Relaxed surfaces of RbZr2Te2O (Amm2)

Miller indices refer to the conventional cell with roughly a = 4.3 Å, b = 4.3 Å, c = 17.8 Å. A slab's termination, or an adsorbate's site, needn't be the most stable one. Unless it was free, the lattice is the bulk crystal's, which may come from another functional.

A (010) slab with RbTe4O beyond the crystal's formula (O10Rb10Te22Zr18), relaxed in r2SCAN+rVV10:
60
Lattice="8.7284 0 0 0 17.8335 0 0 0 28.9477" pbc="T T F"
Te 6.546 6.411 7.698
Rb 0.158 4.913 9.838
Rb 4.206 4.913 9.838
Zr 6.546 8.15 9.761
Te 6.546 15.845 9.987
Te 2.182 16.048 9.986
Te 2.182 1.944 10.064
Te 6.546 2.175 10.203
Zr 4.52 0.08 10.261
Zr 8.572 0.08 10.261
O 4.851 8.908 10.31
O 8.242 8.908 10.31
Rb 0.055 13.855 12.015
Rb 4.31 13.855 12.015
Te 2.182 7.024 12.241
Zr 2.182 0.032 12.313
Te 6.546 6.721 12.339
Zr 4.506 9.068 12.253
Zr 8.587 9.068 12.253
Te 2.182 10.933 12.34
O 4.369 17.816 12.315
O 8.724 17.816 12.315
Zr 6.546 0.021 12.358
Te 6.546 11.181 12.527
Zr 4.374 0.01 14.474
Zr 8.719 0.01 14.474
Te 2.182 2.1 14.474
Te 6.546 2.116 14.474
Rb 0.099 4.984 14.474
Rb 4.265 4.984 14.474
O 0.019 8.872 14.474
Zr 2.182 8.941 14.474
O 4.345 8.872 14.474
Zr 6.546 8.97 14.474
Te 2.182 15.722 14.474
Te 6.546 15.698 14.474
Te 6.546 11.181 16.42
Zr 2.182 0.032 16.635
Zr 6.546 0.021 16.59
Te 6.546 6.721 16.609
Te 2.182 10.933 16.607
O 4.369 17.816 16.633
O 8.724 17.816 16.633
Te 2.182 7.024 16.707
Zr 4.506 9.068 16.694
Zr 8.587 9.068 16.694
Rb 0.055 13.855 16.933
Rb 4.31 13.855 16.933
O 4.851 8.908 18.638
O 8.242 8.908 18.638
Zr 4.52 0.08 18.687
Zr 8.572 0.08 18.687
Te 6.546 2.175 18.744
Te 2.182 1.944 18.883
Te 6.546 15.845 18.961
Te 2.182 16.048 18.962
Rb 0.158 4.913 19.109
Rb 4.206 4.913 19.109
Zr 6.546 8.15 19.186
Te 6.546 6.411 21.25

A (010) slab with Rb3Te4O beyond the crystal's formula (O10Rb12Te22Zr18), relaxed in r2SCAN+rVV10:
62
Lattice="8.7284 0 0 0 17.8335 0 0 0 28.9477" pbc="T T F"
Te 6.452 6.687 7.743
Rb 2.085 9.272 9.09
Zr 6.451 8.377 9.856
Te 2.088 2.015 9.986
Rb 4.206 4.921 9.952
Rb 8.698 4.921 9.952
Te 6.452 15.906 10.013
Te 2.088 16.099 10.002
Te 6.452 2.223 10.135
Zr 4.421 0.143 10.255
Zr 8.484 0.143 10.255
O 4.668 9.074 10.269
O 8.233 9.075 10.27
Rb 4.226 14.007 12.105
Rb 8.677 14.007 12.105
Te 2.087 7.122 12.2
O 4.273 0.088 12.309
O 8.63 0.088 12.31
Zr 2.087 0.155 12.285
Te 6.451 6.852 12.336
Zr 4.401 9.179 12.291
Zr 8.5 9.179 12.291
Te 2.087 11.088 12.33
Zr 6.451 0.139 12.357
Te 6.45 11.287 12.508
Zr 4.257 0.149 14.474
Zr 8.642 0.149 14.474
Te 2.086 2.227 14.474
Te 6.45 2.245 14.474
Rb 0.011 5.113 14.474
Rb 4.162 5.113 14.474
O 4.251 8.97 14.474
O 8.651 8.97 14.474
Zr 2.087 9.075 14.474
Zr 6.45 9.077 14.474
Te 6.45 15.84 14.474
Te 2.086 15.868 14.474
Te 6.45 11.287 16.439
O 4.273 0.088 16.638
Zr 6.451 0.139 16.591
O 8.63 0.088 16.638
Te 6.451 6.852 16.611
Te 2.087 11.088 16.618
Zr 2.087 0.155 16.662
Te 2.087 7.122 16.748
Zr 4.401 9.179 16.657
Zr 8.5 9.179 16.656
Rb 4.226 14.007 16.843
Rb 8.677 14.007 16.843
Zr 4.421 0.143 18.693
Zr 8.484 0.143 18.692
O 4.668 9.074 18.678
O 8.233 9.075 18.678
Te 6.452 2.223 18.813
Te 6.452 15.906 18.935
Te 2.088 16.099 18.946
Te 2.088 2.015 18.962
Rb 4.206 4.921 18.996
Rb 8.698 4.921 18.996
Zr 6.451 8.377 19.091
Rb 2.085 9.272 19.858
Te 6.452 6.687 21.205

A (010) slab with Rb3Te4O beyond the crystal's formula (O10Rb12Te22Zr18), relaxed in r2SCAN+rVV10:
62
Lattice="8.7284 0 0 0 17.8335 0 0 0 28.9477" pbc="T T F"
Rb 0.01 14.157 7.595
Te 6.162 11.973 8.253
Te 2.186 15.855 9.88
Te 6.607 16.049 9.878
Rb 8.699 4.918 10.044
Rb 4.419 5.006 10.001
Zr 6.488 9.875 9.959
Te 6.559 1.992 10.052
Te 2.234 2.178 10.215
Zr 0.169 0.116 10.265
Zr 4.256 0.074 10.252
O 4.931 8.803 10.325
O 8.125 8.89 10.303
Rb 4.419 13.565 11.443
Rb 0.032 13.772 12.08
Te 2.164 6.744 12.249
Zr 4.491 8.663 12.287
Zr 8.562 8.69 12.257
Te 2.171 10.646 12.284
O 0.034 17.741 12.304
O 4.394 17.725 12.297
Zr 2.216 17.758 12.347
Zr 6.576 17.809 12.259
Te 6.554 6.459 12.413
Te 6.526 10.955 12.614
Te 2.212 1.946 14.474
Te 6.568 1.986 14.474
Rb 0.097 4.738 14.474
Rb 4.282 4.751 14.474
O 4.322 8.64 14.474
Zr 6.537 8.613 14.474
O 0.011 8.665 14.474
Zr 2.157 8.79 14.474
Te 2.23 15.597 14.474
Te 6.562 15.624 14.474
Zr 4.431 17.713 14.474
Zr 8.719 17.717 14.474
Te 6.526 10.955 16.333
Te 6.554 6.459 16.534
O 0.034 17.741 16.644
Zr 2.216 17.758 16.6
Te 2.164 6.744 16.698
Zr 4.491 8.663 16.661
Zr 8.562 8.69 16.691
Te 2.171 10.646 16.664
O 4.394 17.725 16.651
Zr 6.576 17.809 16.689
Rb 0.032 13.772 16.868
Rb 4.419 13.565 17.504
O 4.931 8.803 18.623
O 8.125 8.89 18.645
Zr 0.169 0.116 18.683
Zr 4.256 0.074 18.696
Te 2.234 2.178 18.733
Te 6.559 1.992 18.895
Rb 8.699 4.918 18.903
Rb 4.419 5.006 18.946
Zr 6.488 9.875 18.989
Te 2.186 15.855 19.068
Te 6.607 16.049 19.069
Te 6.162 11.973 20.695
Rb 0.01 14.157 21.353

A (010) slab with Te6Zr2O2 beyond the crystal's formula (O10Rb8Te22Zr18), relaxed in r2SCAN+rVV10:
58
Lattice="8.7284 0 0 0 17.8335 0 0 0 28.9477" pbc="T T F"
Te 6.43 12.303 8.613
Rb 4.377 5.111 9.796
Te 2.17 16.019 9.844
Te 6.55 16.091 9.899
Zr 6.508 9.972 9.958
Zr 4.324 0.129 10.293
Zr 0.03 0.15 10.294
Te 2.185 2.129 10.333
Te 6.533 2.078 10.314
O 4.919 8.893 10.318
O 8.156 9.001 10.322
Rb 0.001 13.469 11.301
Rb 4.352 13.556 11.475
Te 2.173 6.73 12.248
Zr 4.504 8.638 12.239
Zr 8.575 8.644 12.21
Te 2.183 10.612 12.3
O 0.003 17.731 12.323
Zr 2.183 17.704 12.344
O 4.362 17.708 12.321
Te 6.562 6.449 12.352
Zr 6.547 17.726 12.361
Te 6.523 10.912 12.665
Te 2.197 1.904 14.474
Te 6.54 1.933 14.474
Rb 0.078 4.724 14.474
Rb 4.293 4.754 14.474
Zr 6.549 8.548 14.474
O 0.03 8.632 14.474
O 4.33 8.628 14.474
Zr 2.172 8.756 14.474
Te 2.18 15.496 14.474
Te 6.556 15.523 14.474
Zr 0.03 17.63 14.474
Zr 4.347 17.619 14.474
Te 6.523 10.912 16.283
Te 6.562 6.449 16.596
Te 2.183 10.612 16.648
O 0.003 17.731 16.624
Zr 2.183 17.704 16.604
O 4.362 17.708 16.626
Zr 6.547 17.726 16.587
Te 2.173 6.73 16.7
Zr 4.504 8.638 16.709
Zr 8.575 8.644 16.738
Rb 4.352 13.556 17.473
Rb 0.001 13.469 17.646
Te 2.185 2.129 18.615
Te 6.533 2.078 18.633
O 4.919 8.893 18.629
O 8.156 9.001 18.625
Zr 4.324 0.129 18.655
Zr 0.03 0.15 18.653
Zr 6.508 9.972 18.99
Te 6.55 16.091 19.049
Te 2.17 16.019 19.104
Rb 4.377 5.111 19.151
Te 6.43 12.303 20.335

A (010) slab with Rb4Te6O2 beyond the crystal's formula (O10Rb12Te22Zr16), relaxed in r2SCAN+rVV10:
60
Lattice="8.7284 0 0 0 17.8335 0 0 0 28.9477" pbc="T T F"
Te 6.355 6.355 7.713
Rb 4.601 3.231 7.932
Rb 8.517 11.533 9.274
Rb 0.24 5.047 9.873
Zr 6.276 7.979 9.893
Te 2.01 15.815 10.041
Te 6.621 15.992 10.011
Zr 0.144 0.088 10.263
Te 2.149 2.13 10.26
O 4.686 8.961 10.322
O 7.9 8.987 10.287
Te 6.787 2.225 10.416
Rb 4.272 14.07 11.994
Zr 6.324 0.041 12.108
Zr 2.267 0 12.205
Te 1.987 7.18 12.299
Zr 8.348 9.111 12.292
Zr 4.295 9.196 12.273
Te 1.955 11.072 12.256
Rb 8.631 14.079 12.343
O 4.337 17.743 12.31
O 8.706 17.802 12.312
Te 6.339 6.788 12.493
Te 6.376 11.322 12.481
Zr 4.221 0.03 14.474
Zr 8.689 0.012 14.474
Te 2.078 2.042 14.474
Te 6.464 1.974 14.474
Rb 4.069 4.893 14.474
Rb 8.682 4.881 14.474
Zr 1.96 9.114 14.474
O 4.125 9.096 14.474
Zr 6.325 9.126 14.474
O 8.527 9.052 14.474
Te 2.134 15.75 14.474
Te 6.438 15.872 14.474
Te 6.339 6.788 16.454
Te 6.376 11.322 16.467
Te 1.987 7.18 16.649
Rb 8.631 14.079 16.605
O 4.337 17.743 16.638
O 8.706 17.802 16.635
Zr 2.267 0 16.743
Zr 8.348 9.111 16.656
Zr 4.295 9.196 16.674
Te 1.955 11.072 16.691
Zr 6.324 0.041 16.84
Rb 4.272 14.07 16.953
Te 6.787 2.225 18.531
O 4.686 8.961 18.626
Zr 0.144 0.088 18.685
Te 2.149 2.13 18.688
O 7.9 8.987 18.66
Te 2.01 15.815 18.907
Te 6.621 15.992 18.936
Rb 0.24 5.047 19.075
Zr 6.276 7.979 19.055
Rb 8.517 11.533 19.674
Rb 4.601 3.231 21.015
Te 6.355 6.355 21.235

A (010) slab with Rb5Te4O beyond the crystal's formula (O10Rb14Te22Zr18), relaxed in r2SCAN+rVV10:
64
Lattice="8.7284 0 0 0 17.8335 0 0 0 28.9477" pbc="T T F"
Te 6.546 11.208 7.462
Rb 4.39 13.84 7.972
Rb 8.703 13.84 7.972
Zr 6.546 9.846 9.88
Te 2.182 15.815 9.91
Te 6.546 15.912 9.917
Te 6.546 1.956 9.988
Te 2.182 2.106 10.14
Rb 4.406 4.93 10.12
Rb 8.687 4.93 10.12
Zr 0.092 0.052 10.255
Zr 4.272 0.052 10.255
O 4.964 8.86 10.306
O 8.129 8.86 10.306
Te 2.182 10.778 12.247
Rb 0.052 13.879 12.235
Rb 4.313 13.879 12.235
Zr 6.546 0.006 12.254
Te 2.182 6.847 12.263
Zr 4.493 8.786 12.287
Zr 8.599 8.786 12.287
O -0.001 17.637 12.294
O 4.365 17.637 12.294
Zr 2.182 17.826 12.311
Te 6.546 6.584 12.454
Te 6.546 11.088 12.496
Te 2.182 1.992 14.474
Te 6.546 2.03 14.474
Rb 0.089 4.822 14.474
Rb 4.275 4.822 14.474
O 0.019 8.804 14.474
O 4.345 8.804 14.474
Zr 6.546 8.781 14.474
Zr 2.182 8.89 14.474
Te 2.182 15.7 14.474
Te 6.546 15.68 14.474
Zr 4.419 17.785 14.474
Zr 8.674 17.785 14.474
Te 6.546 6.584 16.494
Te 6.546 11.088 16.452
Zr 2.182 17.826 16.636
Zr 6.546 0.006 16.694
Te 2.182 6.847 16.684
Zr 4.493 8.786 16.661
Zr 8.599 8.786 16.661
Te 2.182 10.778 16.7
Rb 0.052 13.879 16.713
Rb 4.313 13.879 16.713
O -0.001 17.637 16.653
O 4.365 17.637 16.653
O 4.964 8.86 18.642
O 8.129 8.86 18.642
Zr 0.092 0.052 18.692
Zr 4.272 0.052 18.692
Te 2.182 2.106 18.808
Rb 4.406 4.93 18.828
Rb 8.687 4.93 18.828
Te 6.546 1.956 18.959
Te 2.182 15.815 19.038
Te 6.546 15.912 19.031
Zr 6.546 9.846 19.068
Rb 4.39 13.84 20.976
Rb 8.703 13.84 20.976
Te 6.546 11.208 21.485

A (010) slab with Rb4Te4 beyond the crystal's formula (O8Rb12Te20Zr16), relaxed in r2SCAN+rVV10:
56
Lattice="8.7284 0 0 0 17.8335 0 0 0 28.9477" pbc="T T F"
Rb 0 11.143 9.176
Rb 0 5.812 9.726
Te 2.116 1.996 9.906
Te 6.612 1.996 9.906
Te 2.19 15.873 10.076
Te 6.538 15.873 10.076
Zr 4.364 0.058 10.244
O 0 8.685 10.201
Zr 0 0.005 10.25
Rb 4.364 4.338 10.984
Zr 0 8.892 12.031
Te 2.165 11.005 12.228
Te 6.563 11.005 12.228
Rb 4.364 13.884 12.187
O 0 0.028 12.306
Zr 2.182 0.135 12.283
O 4.364 0.076 12.295
Zr 6.546 0.135 12.283
Te 2.266 6.924 12.3
Te 6.462 6.924 12.3
Rb 0 13.991 12.326
Zr 4.364 9.024 12.464
Zr 0 0.16 14.474
Zr 4.364 0.165 14.474
Te 2.191 2.232 14.474
Te 6.538 2.232 14.474
Rb 0 5.094 14.474
Rb 4.364 5.117 14.474
O 0 8.849 14.474
Zr 2.098 9.021 14.474
O 4.364 9.001 14.474
Zr 6.63 9.021 14.474
Te 2.205 15.88 14.474
Te 6.523 15.88 14.474
Zr 4.364 9.024 16.484
O 0 0.028 16.642
Te 2.266 6.924 16.648
Te 6.462 6.924 16.648
Rb 0 13.991 16.621
Zr 2.182 0.135 16.664
O 4.364 0.076 16.652
Zr 6.546 0.135 16.664
Te 2.165 11.005 16.72
Te 6.563 11.005 16.72
Rb 4.364 13.884 16.761
Zr 0 8.892 16.917
Rb 4.364 4.338 17.964
Zr 0 0.005 18.697
Zr 4.364 0.058 18.703
O 0 8.685 18.747
Te 2.19 15.873 18.872
Te 6.538 15.873 18.872
Te 2.116 1.996 19.042
Te 6.612 1.996 19.042
Rb 0 5.812 19.222
Rb 0 11.143 19.771

A (010) slab with Te4Zr2O2 beyond the crystal's formula (O10Rb8Te20Zr18), relaxed in r2SCAN+rVV10:
56
Lattice="8.7284 0 0 0 17.8335 0 0 0 24.5984" pbc="T T F"
Rb 8.584 14.392 7.625
Te 2.183 7.012 7.73
Te 6.514 7.175 7.746
Te 6.55 10.96 8.004
Zr 0.118 9.057 8.083
Zr 4.215 9.094 8.084
Te 2.143 11.152 8.099
O 0.251 17.437 8.146
O 4.131 17.739 8.195
Zr 2.172 17.764 8.549
Rb 4.369 4.924 9.769
Rb 8.675 4.988 9.781
O 8.715 8.83 10.131
O 4.342 8.871 10.133
Zr 6.528 8.923 10.121
Zr 8.467 17.734 10.127
Zr 4.698 17.769 10.099
Te 6.574 2.115 10.232
Zr 2.164 8.903 10.165
Te 6.512 15.536 10.21
Te 2.084 2.083 10.325
Te 2.224 15.574 10.281
Te 2.176 6.717 12.299
Te 6.513 6.757 12.299
Zr 8.725 8.839 12.299
Zr 4.322 8.864 12.299
Te 2.147 10.937 12.299
Te 6.549 10.925 12.299
Rb 4.385 13.647 12.299
Rb 8.701 13.711 12.299
O 0.042 17.707 12.299
Zr 2.227 17.74 12.299
Zr 6.596 17.737 12.299
O 4.382 17.761 12.299
Te 2.084 2.083 14.273
Te 2.224 15.574 14.318
Te 6.574 2.115 14.367
Zr 2.164 8.903 14.434
Te 6.512 15.536 14.388
O 8.715 8.83 14.467
O 4.342 8.871 14.465
Zr 6.528 8.923 14.477
Zr 8.467 17.734 14.472
Zr 4.698 17.769 14.5
Rb 4.369 4.924 14.829
Rb 8.675 4.988 14.818
Zr 2.172 17.764 16.05
O 4.131 17.739 16.404
Zr 0.118 9.057 16.515
Zr 4.215 9.094 16.514
Te 2.143 11.152 16.499
O 0.251 17.437 16.453
Te 6.55 10.96 16.595
Te 2.183 7.012 16.869
Te 6.514 7.175 16.852
Rb 8.584 14.392 16.973

A (010) slab with Te4Zr4O6 beyond the crystal's formula (O14Rb8Te20Zr20), relaxed in r2SCAN+rVV10:
62
Lattice="8.7284 0 0 0 17.8335 0 0 0 28.9477" pbc="T T F"
O 4.55 0.4 8.336
O 8.467 0.466 8.351
Zr 6.509 0.449 8.715
Rb 4.115 5.503 9.711
Te 6.536 15.77 10.01
Zr 0.401 0.157 10.151
Zr 3.907 0.184 10.158
Te 2.153 15.749 10.167
O 4.602 8.427 10.317
O 8.492 8.721 10.363
Te 6.355 2.535 10.599
Te 2.121 2.334 10.727
Zr 6.532 8.748 10.704
Zr 6.517 0.044 11.999
Rb 8.684 13.718 12.061
Rb 4.362 13.782 12.075
Zr 4.099 8.716 12.298
Zr 0.322 8.755 12.271
O 4.345 17.717 12.314
O 8.687 17.753 12.312
Te 2.141 6.529 12.405
Te 6.586 6.571 12.444
Te 2.208 10.926 12.396
Te 6.452 10.879 12.499
Zr 2.152 17.676 12.684
Te 6.513 1.903 14.474
Te 2.204 2.021 14.474
Rb 8.719 4.628 14.474
Rb 4.371 4.694 14.474
Zr 2.222 8.734 14.474
O 4.399 8.694 14.474
Zr 6.583 8.715 14.474
O 0.009 8.75 14.474
Te 2.144 15.393 14.474
Te 6.535 15.577 14.474
Zr 4.501 17.667 14.474
Zr 8.536 17.683 14.474
Zr 2.152 17.676 16.263
Te 6.452 10.879 16.449
Te 2.141 6.529 16.542
Te 6.586 6.571 16.504
Zr 4.099 8.716 16.649
Te 2.208 10.926 16.551
O 4.345 17.717 16.634
O 8.687 17.753 16.636
Zr 0.322 8.755 16.677
Zr 6.517 0.044 16.949
Rb 8.684 13.718 16.887
Rb 4.362 13.782 16.872
Te 2.121 2.334 18.221
Zr 6.532 8.748 18.243
Te 6.355 2.535 18.349
O 4.602 8.427 18.631
O 8.492 8.721 18.585
Zr 0.401 0.157 18.796
Zr 3.907 0.184 18.79
Te 2.153 15.749 18.781
Te 6.536 15.77 18.937
Rb 4.115 5.503 19.237
Zr 6.509 0.449 20.232
O 4.55 0.4 20.612
O 8.467 0.466 20.596
